Relaxed crystal structures

CaTa2N4 (Pnma), relaxed in r2SCAN:
{"group": "Pnma", "cell": {"a": 9.597, "b": 3.113, "c": 11.119}, "sites": [["Ca", "4c", 0.7546, 0.25, 0.6533], ["Ta", "4c", 0.4268, 0.25, 0.1062], ["Ta", "4c", 0.4274, 0.25, 0.6065], ["N", "4c", 0.2042, 0.25, 0.1557], ["N", "4c", 0.116, 0.25, 0.4771], ["N", "4c", 0.5275, 0.25, 0.7825], ["N", "4c", 0.4235, 0.25, 0.4269]]}

Ti2GeN4 (Fd-3m), relaxed in r2SCAN:
{"group": "Fd-3m", "origin": 2, "cell": {"a": 8.373}, "sites": [["Ge", "8a", 0.125, 0.125, 0.125], ["Ti", "16d", 0.5, 0.5, 0.5], ["N", "32e", 0.2549, 0.2549, 0.2549]]}

GeTaN3 (C2/m), relaxed in r2SCAN:
{"group": "C2/m", "cell": {"a": 12.914, "b": 3.102, "c": 5.927, "beta": 102.98}, "sites": [["Ge", "4i", 0.086, 0, 0.7808], ["Ta", "4i", 0.345, 0, 0.6963], ["N", "4i", 0.1573, 0, 0.092], ["N", "4i", 0.1726, 0, 0.5696], ["N", "4i", 0.4947, 0, 0.2564]]}

CaPa2N4 (Pnma), relaxed in r2SCAN:
{"group": "Pnma", "cell": {"a": 9.93, "b": 3.568, "c": 11.826}, "sites": [["Ca", "4c", 0.7498, 0.25, 0.6429], ["Pa", "4c", 0.4309, 0.25, 0.1181], ["Pa", "4c", 0.4129, 0.25, 0.6121], ["N", "4c", 0.2149, 0.25, 0.1778], ["N", "4c", 0.1252, 0.25, 0.4946], ["N", "4c", 0.5001, 0.25, 0.7862], ["N", "4c", 0.4383, 0.25, 0.4213]]}

CaPa2N4 (Cmcm), relaxed in r2SCAN:
{"group": "Cmcm", "cell": {"a": 3.511, "b": 11.475, "c": 10.838}, "sites": [["Ca", "4c", 0, 0.4003, 0.25], ["Pa", "8f", 0, 0.1337, 0.0728], ["N", "4c", 0, 0.0442, 0.25], ["N", "4b", 0, 0.5, 0], ["N", "8f", 0, 0.2402, 0.6008]]}

CaPa2N4 (Fd-3m), relaxed in r2SCAN:
{"group": "Fd-3m", "origin": 2, "cell": {"a": 9.939}, "sites": [["Ca", "8a", 0.125, 0.125, 0.125], ["Pa", "16d", 0.5, 0.5, 0.5], ["N", "32e", 0.2706, 0.2706, 0.2706]]}

CaPa2N4 (P2/m), relaxed in r2SCAN:
{"group": "P2/m", "cell": {"a": 6.124, "b": 3.592, "c": 6.019, "beta": 109.94}, "sites": [["Pa", "1a", 0, 0, 0], ["Pa", "1e", 0.5, 0.5, 0], ["Ca", "1f", 0, 0.5, 0.5], ["N", "2m", 0.7471, 0, 0.2027], ["N", "2n", 0.2252, 0.5, 0.1665]]}
